Cu2MoBr6 (R-3)

This crystal was derived from Cu2MoCl6 (R-3; itself a constructed crystal) by replacing Cl by Br.

The geometry is from r2SCAN+rVV10 (VASP, 500 eV cutoff) under symmetry constraints. Single-point runs followed with SOGGA (VASP). Values from rev-vdW-DF2 (VASP) follow a separate relaxation.

Computing times, on virtual CPUs of a shared AMD EPYC server
Method | k-points | One run
r2SCAN+rVV10 (VASP) | 6×6×6 | not given
rev-vdW-DF2 (VASP) | 6×6×6 | not given
SOGGA (VASP) | 6×6×6 | not given
HSE06 (VASP) | 3×3×3 | not given
PBEsol+DMFT (w2dynamics) | 6×6×6 | 8.6 min on 8 CPUs
One run is the wall time to compute the 9-atom cell from scratch, at fixed geometry with those k-points, plus any analysis of its bands, orbitals and charges, which differs between methods. DMFT's k-points and times are for primitive cells, which can have fewer atoms, and one run covers its bands and all the iterations of its loop.

r2SCAN+rVV10 tends to overstate a metal's moments. r2SCAN+rVV10 often misses the gap of magnetic compounds like this one. The formation energy's elemental references include the Br2 molecule. SOGGA is a GGA for solids, which keeps the gradient expansion to second order. The density of states is a broadened average over interpolated bands, and can be 20% or more from the value at the Fermi level itself. The spins were started parallel, and another order may lie lower.

The crystal is trigonal (R-3). Its primitive cell in POSCAR format:
Cu2MoBr6
1.0
3.2824 1.8951 -6.1472
0 -3.7902 -6.1472
-3.2824 1.8951 -6.1472
Br Cu Mo
6 2 1
Direct
0.3879 0.7566 0.1019
0.6121 0.2434 0.8981
0.7566 0.1019 0.3879
0.2434 0.8981 0.6121
0.1019 0.3879 0.7566
0.8981 0.6121 0.2434
0.7447 0.7447 0.7447
0.2553 0.2553 0.2553
0 0 0

Formation energy (eV/atom): r2SCAN+rVV10 gives −0.735, rev-vdW-DF2 gives −0.624
Spin moment per atom (μB): r2SCAN+rVV10 gives 0.22, rev-vdW-DF2 gives 0.22, SOGGA gives 0.22
Volume per atom (Å³): r2SCAN+rVV10 gives 25.49, rev-vdW-DF2 gives 25.54
Density of states at E_F (states/eV per atom): r2SCAN+rVV10 gives 0.56, rev-vdW-DF2 gives 0.50, SOGGA gives 0.49

It has no band gap in r2SCAN+rVV10, and the states at the Fermi level are mainly Cu d, Mo d and Br p. Dynamical mean-field theory (PBEsol+DMFT in w2dynamics; U = 3.7 eV and J = 0.53 eV on Mo d; a static U of 3 eV on Br p) describes the paramagnet at 600 K. Such results depend on U and J, and some true Mott insulators stay metals. The paramagnet is a metal whose carriers scatter strongly off the large moments of Mo, so no mass enhancement is given. It has unscreened d moments of up to 2.1 μB.